Relaxed structures from a DFT study of rutile TiO2; (001) film strained 25% of the way to the lattice of RhO2

They can include metastable forms, forms that only their symmetry keeps from distorting, and reference structures, such as a clean host or a free molecule. Many lattices were held, and may come from another functional. Learned potentials proposed many of the starting structures, and made any amorphous part.

A crystal, started in the rutile structure (TiO2), relaxed in LDA while clamped as a (001) film:
{"group": "P4_2/mnm", "cell": {"a": 4.521, "c": 2.933}, "sites": [["O", "4f", 0.1962, 0.8038, 0.5], ["Ti", "2a", 0, 0, 0]]}
